Relaxed structures: Fm-3m PtIn2(110) on Fm-3m TiN(100)

3 cells of PtIn2(110) on 10 of TiN(100), with [001] along [01-3]; the film is strained by +4.8% and −1.2% in the plane and −2.1% along its normal. The learned potential PET-MAD placed the film on the substrate, for up to three pairs of terminations. DFT then relaxed up to 6 Å on each side of the interface, with the rest of the substrate held and the rest of the film rigid, and the same atoms of each slab alone.

The interface (36 In, 60 N, 18 Pt and 60 Ti atoms), relaxed in r2SCAN+rVV10:
174
Lattice="2.9929 5.9858 0 -11.9716 5.9858 0 0 0 38.4" pbc="T T F"
N -5.984 2.993 7.057
N -2.991 2.993 7.057
N 0.001 2.992 7.057
N -11.97 5.985 7.057
N -8.977 5.985 7.057
N -5.984 5.985 7.057
N -2.991 5.985 7.057
N 0.001 5.985 7.057
N -8.977 8.978 7.057
N -5.984 8.978 7.057
Ti -1.496 1.494 7.239
Ti -7.482 4.487 7.239
Ti -4.489 4.487 7.239
Ti -1.496 4.487 7.239
Ti 1.497 4.487 7.239
Ti -10.475 7.48 7.239
Ti -7.482 7.48 7.239
Ti -4.489 7.48 7.239
Ti -1.496 7.48 7.239
Ti -7.482 10.473 7.239
N -1.497 1.495 9.22
Ti -2.995 2.991 9.24
Ti -0.002 2.991 9.24
N -7.482 4.488 9.22
N -4.49 4.488 9.22
N -1.497 4.488 9.22
N 1.496 4.488 9.22
Ti -8.981 5.984 9.24
Ti -5.988 5.984 9.24
Ti -2.995 5.984 9.24
Ti -0.002 5.984 9.24
Ti 2.991 5.984 9.24
N -10.475 7.48 9.22
N -7.482 7.48 9.22
N -4.49 7.48 9.22
N -1.497 7.48 9.22
Ti -8.981 8.977 9.24
Ti -5.988 8.977 9.24
Ti -2.995 8.977 9.24
N -7.482 10.473 9.22
Ti -1.499 1.496 11.32
Ti -7.485 4.489 11.32
Ti -4.492 4.489 11.32
Ti -1.499 4.489 11.32
Ti 1.494 4.489 11.32
Ti -10.478 7.482 11.32
Ti -7.485 7.482 11.32
Ti -4.492 7.482 11.32
Ti -1.499 7.482 11.32
Ti -7.485 10.475 11.32
N -2.993 2.992 11.35
N 0 2.992 11.35
N -8.979 5.984 11.35
N -5.986 5.984 11.35
N -2.993 5.984 11.35
N 0 5.984 11.35
N 2.992 5.984 11.35
N -8.979 8.977 11.35
N -5.986 8.977 11.35
N -2.993 8.977 11.35
N -1.499 1.493 13.431
N -7.485 4.489 13.421
N -4.492 4.489 13.428
N -1.497 4.49 13.427
N 1.496 4.489 13.421
N -10.477 7.48 13.426
N -7.484 7.484 13.427
N -4.489 7.485 13.431
N -1.498 7.482 13.441
N -7.484 10.475 13.424
Ti 0.001 0.002 13.455
Ti -5.99 2.994 13.463
Ti -2.993 2.99 13.46
Ti -0.003 2.989 13.465
Ti -8.98 5.989 13.464
Ti -5.985 5.99 13.466
Ti -2.995 5.989 13.462
Ti 0.001 5.984 13.464
Ti -8.98 8.975 13.464
Ti -5.99 8.976 13.456
Ti -7.492 4.478 15.541
Ti -1.501 4.489 15.549
Ti 1.504 4.501 15.543
Ti -10.487 7.472 15.548
Ti -7.474 7.49 15.548
Ti -1.496 7.484 15.546
Ti -1.489 1.486 15.558
N -5.986 2.994 15.584
N -2.993 2.99 15.589
N -0.002 2.995 15.583
Ti -4.487 4.489 15.551
N -8.979 5.989 15.573
N -5.986 5.984 15.583
N -2.994 5.99 15.589
N -0.002 5.985 15.581
Ti -4.498 7.492 15.558
N -8.981 8.975 15.574
N -5.99 8.98 15.601
Ti -7.484 10.475 15.552
N -8.978 11.97 15.601
N -1.496 1.491 17.644
Ti -6.003 3.005 17.633
Ti -3.005 3.012 17.62
Ti -0.004 3.001 17.595
N -7.487 4.509 17.611
N 1.499 4.468 17.615
Ti -8.953 5.971 17.599
Ti -5.985 5.979 17.593
Ti -2.979 5.968 17.616
Ti 0.015 5.978 17.628
Ti -9.006 8.989 17.598
N -7.484 10.476 17.61
N -4.47 4.488 17.656
N -1.516 4.495 17.655
Ti -11.952 5.982 17.721
N -10.486 7.5 17.668
N -7.472 7.464 17.669
N -4.492 7.486 17.651
N -1.496 7.483 17.675
Ti -6.009 8.982 17.713
Pt -1.476 7.51 19.934
In -1.687 1.995 20.299
In -4.255 7.059 20.294
In -5.743 4.033 20.404
In -0.182 5.01 20.412
Pt -5.486 9.494 20.447
Pt 2.546 5.55 20.467
In -9.724 6.009 20.465
In -8.182 9.039 20.457
In -3.734 2.969 22.41
In -2.199 6.086 22.411
Pt -1.017 3.55 22.538
Pt -4.916 5.506 22.528
In 0.279 1.095 22.607
In 1.738 3.996 22.617
In -7.669 5.058 22.608
Pt -8.948 7.522 22.62
In -6.205 7.97 22.598
In -1.755 2.028 24.73
In -5.689 4 24.736
In -0.238 5.062 24.739
In -4.177 7.028 24.724
Pt -1.469 7.522 24.697
Pt 2.512 5.534 24.761
In -9.72 5.982 24.777
In -8.176 9.062 24.776
Pt -5.445 9.51 24.759
In 0.281 1.044 26.941
In -3.71 3.04 26.941
Pt -0.968 3.532 26.942
In 1.772 4.024 26.941
In -7.7 5.035 26.941
Pt -4.959 5.528 26.942
In -2.218 6.019 26.941
Pt -8.949 7.523 26.942
In -6.209 8.014 26.941
In -1.731 2.01 29.119
In -5.721 4.006 29.119
In -0.209 5.052 29.123
In -9.712 6.001 29.119
In -4.2 7.047 29.123
In -8.19 9.042 29.123
Pt 2.522 5.526 29.2
Pt -1.469 7.521 29.2
Pt -5.459 9.517 29.2
Pt -0.969 3.531 31.235
Pt -4.96 5.526 31.235
Pt -8.95 7.521 31.235
In 0.321 1.127 31.343
In -3.67 3.122 31.343
In 1.729 3.941 31.348
In -7.66 5.117 31.343
In -2.262 5.936 31.348
In -6.252 7.931 31.348

The strained slab of Fm-3m PtIn2(110) alone (36 In and 18 Pt atoms), relaxed in r2SCAN+rVV10:
54
Lattice="2.9929 5.9858 0 -11.9716 5.9858 0 0 0 25.6" pbc="T T F"
In -1.735 1.985 7.266
In -5.726 3.98 7.267
In -0.187 5.082 7.267
In -9.717 5.975 7.267
In -4.177 7.077 7.267
In -8.168 9.073 7.267
Pt 2.53 5.529 7.405
Pt -1.46 7.524 7.405
Pt -5.451 9.519 7.405
In 0.296 1.061 9.512
In -3.694 3.056 9.512
Pt -0.961 3.534 9.477
In 1.772 4.011 9.512
In -7.685 5.051 9.512
Pt -4.952 5.529 9.477
In -2.219 6.007 9.512
Pt -8.942 7.524 9.477
In -6.209 8.002 9.512
In -1.72 2.017 11.685
In -5.71 4.012 11.685
In -0.202 5.051 11.685
Pt 2.531 5.529 11.708
In -9.701 6.007 11.685
In -4.193 7.046 11.685
Pt -1.46 7.524 11.708
In -8.183 9.041 11.685
Pt -5.45 9.519 11.708
In 0.288 1.046 13.899
In -3.702 3.041 13.899
Pt -0.96 3.534 13.899
In 1.78 4.025 13.899
In -7.692 5.036 13.899
Pt -4.951 5.529 13.899
In -2.21 6.02 13.899
Pt -8.941 7.524 13.899
In -6.201 8.016 13.899
In -1.723 2.012 16.077
In -5.713 4.007 16.077
In -0.201 5.053 16.081
In -9.704 6.002 16.077
In -4.192 7.049 16.081
In -8.182 9.044 16.081
Pt 2.53 5.527 16.158
Pt -1.461 7.523 16.158
Pt -5.451 9.518 16.158
Pt -0.962 3.532 18.193
Pt -4.952 5.528 18.193
Pt -8.943 7.523 18.193
In 0.329 1.128 18.301
In -3.662 3.123 18.301
In 1.737 3.942 18.305
In -7.652 5.119 18.301
In -2.254 5.937 18.305
In -6.244 7.932 18.305
